Relaxed surfaces of NiSnSb2 (Immm)

Miller indices refer to the conventional cell with roughly a = 9.1 Å, b = 9.1 Å, c = 9.1 Å. A slab's termination, or an adsorbate's site, needn't be the most stable one. Unless it was free, the lattice is the bulk crystal's, which may come from another functional.

A (001) slab (12 Ni, 24 Sb and 12 Sn atoms), relaxed in r2SCAN:
48
Lattice="9.0992 0 0 0 9.2898 0 0 0 27.8422" pbc="T T F"
Sb 0.436 1.579 7.847
Sn 0.313 4.66 7.774
Sb 8.751 7.777 7.805
Sn 6.412 4.593 7.873
Ni 7.876 2.882 9.175
Ni 1.228 6.591 9.28
Sb 6.043 1.324 9.409
Sb 3.077 1.604 9.373
Sb 6.246 7.354 9.367
Sb 3.25 7.94 9.367
Sn 1.758 4.642 10.703
Sn 7.799 4.755 10.793
Sb 0.122 1.559 10.92
Sb 0.102 7.909 11.032
Ni 6.915 2.333 11.605
Ni 2.429 7.015 11.623
Ni 2.398 2.399 11.668
Ni 6.965 6.969 11.737
Sn 6.154 0.015 12.419
Sn 3.191 0.05 12.393
Sb 4.68 3.216 12.373
Sb 4.68 6.158 12.419
Sb 7.788 3.172 13.825
Sb 1.568 3.17 13.936
Sb 1.566 6.15 13.856
Sb 7.786 6.153 13.964
Sn 6.154 0.018 15.371
Sb 4.681 3.164 15.372
Sb 4.679 6.106 15.417
Sn 3.191 9.27 15.399
Ni 6.967 2.355 16.051
Ni 2.397 6.921 16.124
Ni 2.43 2.305 16.168
Ni 6.915 6.991 16.185
Sb 0.103 1.413 16.76
Sb 0.121 7.764 16.871
Sn 7.798 4.569 16.996
Sn 1.758 4.678 17.087
Sb 3.25 1.378 18.425
Sb 6.244 1.972 18.42
Sb 3.079 7.711 18.419
Sb 6.043 8 18.381
Ni 1.231 2.731 18.512
Ni 7.874 6.439 18.616
Sn 6.414 4.726 19.918
Sb 0.438 7.743 19.939
Sb 8.749 1.546 19.982
Sn 0.314 4.662 20.016

A (001) slab (12 Ni, 24 Sb and 12 Sn atoms), relaxed in r2SCAN with the first 16 atoms held:
48
Lattice="9.0992 0 0 0 9.2898 0 0 0 26.4081" pbc="T T F"
Sb 0 1.477 11.745
Sn 1.497 4.645 11.661
Sn 7.602 4.645 11.661
Sb 0 7.812 11.745
Ni 2.275 2.322 12.487
Ni 6.824 2.322 12.487
Ni 2.275 6.967 12.487
Ni 6.824 6.967 12.487
Sb 4.55 3.168 13.229
Sb 4.55 6.122 13.229
Sn 3.052 0 13.313
Sn 6.047 0 13.313
Sb 1.444 3.125 14.747
Sb 7.655 3.125 14.747
Sb 1.444 6.164 14.747
Sb 7.655 6.164 14.747
Sn 3.04 0 7.286
Sn 6.059 0 7.286
Sb 4.55 3.179 7.259
Sb 4.55 6.111 7.259
Ni 2.361 2.275 8.11
Ni 6.738 2.275 8.11
Ni 2.361 7.015 8.11
Ni 6.738 7.015 8.11
Sb 0 1.551 8.644
Sb 0 7.739 8.644
Sn 1.902 4.645 8.726
Sn 7.197 4.645 8.726
Sb 3.123 1.493 10.306
Sb 5.977 1.493 10.306
Sb 3.123 7.796 10.306
Sb 5.977 7.796 10.306
Sn 3.084 0 16.309
Sn 6.015 0 16.309
Sb 4.55 3.174 16.252
Sb 4.55 6.116 16.252
Ni 2.287 2.341 16.999
Ni 6.812 2.341 16.999
Ni 2.287 6.949 16.999
Ni 6.812 6.949 16.999
Sb 0 1.392 17.459
Sb 0 7.898 17.459
Sn 1.504 4.645 17.736
Sn 7.595 4.645 17.736
Sb 3.095 1.487 19.253
Sb 6.004 1.487 19.253
Sb 3.095 7.802 19.253
Sb 6.004 7.802 19.253

A (100) slab (12 Ni, 24 Sb and 12 Sn atoms), relaxed in r2SCAN with the first 16 atoms held:
48
Lattice="9.0415 0 0 0 9.0992 0 0 0 26.7374" pbc="T T F"
Sb 0 1.444 11.827
Sb 1.518 4.55 11.785
Sb 7.523 4.55 11.785
Sb 0 7.655 11.827
Ni 2.26 2.275 12.63
Ni 6.781 2.275 12.63
Ni 2.26 6.824 12.63
Ni 6.781 6.824 12.63
Sb 4.521 3.105 13.433
Sb 4.521 5.994 13.433
Sb 3.002 0 13.475
Sb 6.039 0 13.475
Sn 1.434 3.052 14.952
Sn 7.607 3.052 14.952
Sn 1.434 6.047 14.952
Sn 7.607 6.047 14.952
Sb 3.063 0 7.324
Sb 5.978 0 7.324
Sb 4.521 3.155 7.512
Sb 4.521 5.944 7.512
Ni 2.295 2.257 8.152
Ni 6.747 2.257 8.152
Ni 2.295 6.842 8.152
Ni 6.747 6.842 8.152
Sb 0 1.442 8.783
Sb 1.483 4.55 8.776
Sb 7.558 4.55 8.776
Sb 0 7.657 8.783
Sn 3.109 1.504 10.371
Sn 5.933 1.504 10.371
Sn 3.109 7.596 10.371
Sn 5.933 7.596 10.371
Sb 3.053 0 16.51
Sb 5.989 0 16.51
Sb 4.521 3.117 16.491
Sb 4.521 5.982 16.491
Ni 2.276 2.307 17.233
Ni 6.765 2.307 17.233
Ni 2.276 6.792 17.233
Ni 6.765 6.792 17.233
Sb 0 1.419 17.655
Sb 0 7.681 17.655
Sb 1.511 4.55 18.353
Sb 7.531 4.55 18.353
Sn 3.055 1.475 19.545
Sn 5.986 1.475 19.545
Sn 3.055 7.624 19.545
Sn 5.986 7.624 19.545

A (010) slab (12 Ni, 24 Sb and 12 Sn atoms), relaxed in r2SCAN with the first 16 atoms held:
48
Lattice="9.0415 0 0 0 9.2898 0 0 0 26.4844" pbc="T T F"
Sb 1.518 3.168 11.69
Sb 7.523 3.168 11.69
Sb 1.518 6.122 11.69
Sb 7.523 6.122 11.69
Sb 4.521 1.52 13.134
Sb 4.521 7.77 13.134
Sn 1.434 0 13.187
Sn 7.607 0 13.187
Ni 2.26 2.322 13.964
Ni 6.781 2.322 13.964
Ni 2.26 6.967 13.964
Ni 6.781 6.967 13.964
Sn 3.087 4.645 14.742
Sn 5.955 4.645 14.742
Sb 0 3.125 14.795
Sb 0 6.164 14.795
Sb 3.039 1.478 7.197
Sb 6.002 1.478 7.197
Sb 3.039 7.811 7.197
Sb 6.002 7.811 7.197
Sb 0 3.199 8.453
Sb 0 6.091 8.453
Sn 3.091 4.645 8.948
Sn 5.95 4.645 8.948
Ni 2.25 2.338 9.447
Ni 6.792 2.338 9.447
Ni 2.25 6.952 9.447
Ni 6.792 6.952 9.447
Sn 1.441 0 10.109
Sn 7.601 0 10.109
Sb 4.521 1.518 10.158
Sb 4.521 7.772 10.158
Sb 3.056 1.471 16.158
Sb 5.986 1.471 16.158
Sb 3.056 7.819 16.158
Sb 5.986 7.819 16.158
Sb 0 3.017 17.797
Sn 2.961 4.645 17.804
Sn 6.081 4.645 17.804
Sb 0 6.273 17.797
Ni 2.335 2.228 18.36
Ni 6.706 2.228 18.36
Ni 2.335 7.062 18.36
Ni 6.706 7.062 18.36
Sn 1.444 0 19.062
Sn 7.597 0 19.062
Sb 4.521 1.479 19.354
Sb 4.521 7.81 19.354

A (011) slab (8 Ni, 16 Sb and 8 Sn atoms), relaxed in r2SCAN with the first 11 atoms held:
32
Lattice="7.919 0 0 -2.4701 7.5239 0 0 0 26.1116" pbc="T T F"
Sn 3.693 3.061 11.443
Sn 7.05 0.629 11.519
Ni 1.412 1.845 11.481
Ni 4.136 5.607 11.481
Sb -1.556 5.038 12.558
Sb 0.177 7.431 12.558
Sn 5.413 1.815 13.554
Sb 1.069 3.084 13.67
Sb 2.852 5.546 13.67
Ni -1.169 3.714 14.688
Ni 1.556 7.476 14.688
Sb -0.147 1.962 7.149
Sb 3.539 7.052 7.149
Sn 0.135 5.637 7.516
Ni -1.165 3.822 8.46
Ni 1.454 7.438 8.46
Sb 1.618 0.741 9.136
Sn 5.366 1.849 9.141
Sb 5.25 5.756 9.136
Sb 0.185 3.808 10.516
Sb 1.888 6.16 10.516
Sb 2.753 1.878 15.685
Sb 4.523 4.322 15.685
Sn 0.053 5.697 15.936
Sb 5.307 0.054 16.923
Sb 7.053 2.465 16.923
Ni 1.434 1.892 17.743
Ni 4.099 5.571 17.743
Sn -1.809 7.045 17.721
Sn 1.912 4.351 17.917
Sb 3.542 1.351 18.947
Sb 5.271 3.737 18.947

A (010) slab (24 Ni, 48 Sb and 24 Sn atoms), relaxed in r2SCAN:
96
Lattice="9.0415 0 0 0 18.5796 0 0 0 27.9288" pbc="T T F"
Sb 3.036 1.467 7.216
Sb 6.006 1.467 7.216
Sb 3.032 17.08 7.229
Sb 6.01 17.08 7.229
Sb 0 3.208 8.401
Sb 0 15.381 8.377
Sb 0 6.132 8.58
Sb 0 12.449 8.601
Sn 3.081 4.662 8.893
Sn 5.961 4.662 8.893
Sn 3.075 13.919 8.934
Sn 5.966 13.919 8.934
Ni 2.235 2.355 9.449
Ni 6.806 2.355 9.449
Ni 2.227 16.221 9.47
Ni 6.814 16.221 9.47
Ni 2.189 6.88 9.555
Ni 6.852 6.88 9.555
Ni 2.183 11.702 9.581
Ni 6.858 11.702 9.581
Sb 4.521 7.734 9.998
Sb 4.521 10.849 10.011
Sn 1.437 -0.001 10.071
Sn 7.604 -0.001 10.071
Sn 1.515 9.289 10.058
Sn 7.526 9.289 10.058
Sb 4.521 1.568 10.153
Sb 4.521 17.02 10.158
Sb 1.468 3.139 11.701
Sb 7.573 3.139 11.701
Sb 1.461 15.444 11.729
Sb 7.581 15.444 11.729
Sb 1.466 6.078 11.751
Sb 7.576 6.078 11.751
Sb 1.46 12.508 11.781
Sb 7.582 12.508 11.781
Sb 4.521 7.778 12.954
Sb 4.521 10.839 12.958
Sb 4.521 1.485 13.111
Sn 1.462 9.287 13.069
Sn 7.58 9.287 13.069
Sb 4.521 17.052 13.113
Sn 1.443 0.004 13.157
Sn 7.599 0.004 13.157
Ni 2.279 6.963 13.947
Ni 6.763 6.963 13.947
Ni 2.26 2.322 13.964
Ni 6.781 2.322 13.964
Ni 2.26 11.612 13.964
Ni 6.781 11.612 13.964
Ni 2.242 16.262 13.982
Ni 6.799 16.262 13.982
Sb 0 3.16 14.818
Sn 3.078 4.641 14.772
Sn 5.964 4.641 14.772
Sb 0 6.172 14.816
Sn 3.059 13.938 14.86
Sn 5.983 13.938 14.86
Sb 0 12.386 14.971
Sb 0 15.446 14.975
Sb 3.061 10.716 16.148
Sb 5.98 10.716 16.148
Sb 3.052 1.506 16.228
Sb 5.989 1.506 16.228
Sb 3.06 7.78 16.2
Sb 5.981 7.78 16.2
Sb 3.055 17.147 16.177
Sb 5.986 17.147 16.177
Sb 0 3.077 17.776
Sb 0 6.205 17.771
Sn 3.084 4.646 17.857
Sn 5.958 4.646 17.857
Sb 0 12.376 17.918
Sn 3.005 13.936 17.871
Sn 6.036 13.936 17.871
Sb 0 15.491 17.931
Ni 2.337 11.523 18.348
Ni 6.704 11.523 18.348
Ni 2.332 16.345 18.374
Ni 6.71 16.345 18.374
Ni 2.286 2.29 18.48
Ni 6.756 2.29 18.48
Ni 2.294 7.003 18.459
Ni 6.748 7.003 18.459
Sn 1.446 9.306 18.995
Sn 7.596 9.306 18.995
Sn 1.44 18.563 19.036
Sn 7.601 18.563 19.036
Sb 4.521 10.775 19.328
Sb 4.521 17.093 19.349
Sb 4.521 1.437 19.528
Sb 4.521 7.844 19.552
Sb 1.485 3.178 20.713
Sb 7.557 3.178 20.713
Sb 1.489 6.144 20.7
Sb 7.552 6.144 20.7

A (100) slab (24 Ni, 48 Sb and 24 Sn atoms), relaxed in r2SCAN:
96
Lattice="9.0415 0 0 0 18.1984 0 0 0 28.2147" pbc="T T F"
Sn 1.484 2.453 7.233
Sn 7.557 2.453 7.233
Sn 1.473 5.44 7.298
Sn 7.568 5.44 7.298
Sb 3.012 0.096 8.54
Sb 6.029 0.096 8.54
Sb 4.521 5.894 8.697
Sb 3.075 9.092 8.698
Sb 5.966 9.092 8.698
Sb 4.521 12.311 8.907
Sb 4.521 15.126 9.072
Ni 2.256 6.78 9.445
Ni 6.786 6.78 9.445
Sb 4.521 3.167 9.464
Ni 2.305 11.368 9.512
Ni 6.737 11.368 9.512
Ni 2.291 16.045 9.573
Ni 6.751 16.045 9.573
Ni 2.26 2.263 9.717
Ni 6.781 2.263 9.717
Sb 0 10.566 10.115
Sb 1.482 13.691 10.073
Sb 7.56 13.691 10.073
Sb 0 7.665 10.179
Sb 0 16.807 10.206
Sb 1.465 4.559 10.331
Sb 7.576 4.559 10.331
Sb 0 1.457 10.391
Sn 3.088 7.502 11.744
Sn 5.953 7.502 11.744
Sn 3.106 10.528 11.718
Sn 5.935 10.528 11.718
Sn 3.084 16.734 11.847
Sn 5.958 16.734 11.847
Sn 3.072 1.454 11.989
Sn 5.969 1.454 11.989
Sb 0 10.561 13.129
Sb 1.535 13.68 13.053
Sb 7.506 13.68 13.053
Sb 0 7.649 13.232
Sb 0 16.755 13.308
Sb 1.501 4.532 13.354
Sb 7.54 4.532 13.354
Sb 0 1.439 13.482
Ni 2.255 11.389 13.946
Ni 6.786 11.389 13.946
Ni 2.26 6.824 14.107
Ni 6.781 6.824 14.107
Ni 2.26 15.924 14.107
Ni 6.781 15.924 14.107
Ni 2.265 2.26 14.268
Ni 6.776 2.26 14.268
Sb 4.521 12.21 14.732
Sb 3.02 9.117 14.861
Sb 6.022 9.117 14.861
Sb 4.521 15.093 14.907
Sb 4.521 5.999 14.983
Sb 4.521 3.088 15.086
Sb 2.986 18.167 15.162
Sb 6.056 18.167 15.162
Sn 1.448 12.195 16.226
Sn 7.593 12.195 16.226
Sn 1.437 15.113 16.367
Sn 7.604 15.113 16.367
Sn 1.414 3.121 16.497
Sn 7.627 3.121 16.497
Sn 1.432 6.146 16.47
Sn 7.609 6.146 16.47
Sb 4.521 12.192 17.824
Sb 3.056 9.09 17.883
Sb 5.986 9.09 17.883
Sb 4.521 5.983 18.035
Sb 4.521 15.04 18.009
Sb 4.521 3.082 18.1
Sb 3.039 18.156 18.142
Sb 6.002 18.156 18.142
Ni 2.26 11.385 18.498
Ni 6.781 11.385 18.498
Ni 2.23 15.803 18.642
Ni 6.811 15.803 18.642
Ni 2.216 2.281 18.703
Ni 6.825 2.281 18.703
Ni 2.265 6.869 18.77
Ni 6.777 6.869 18.77
Sb 0 10.482 18.751
Sb 0 16.721 19.143
Sb 0 1.338 19.308
Sb 1.446 4.557 19.517
Sb 7.596 4.557 19.517
Sb 0 7.755 19.518
Sb 1.508 13.552 19.675
Sb 7.533 13.552 19.675
Sn 3.047 8.209 20.916
Sn 5.994 8.209 20.916
Sn 3.037 11.195 20.982
Sn 6.005 11.195 20.982
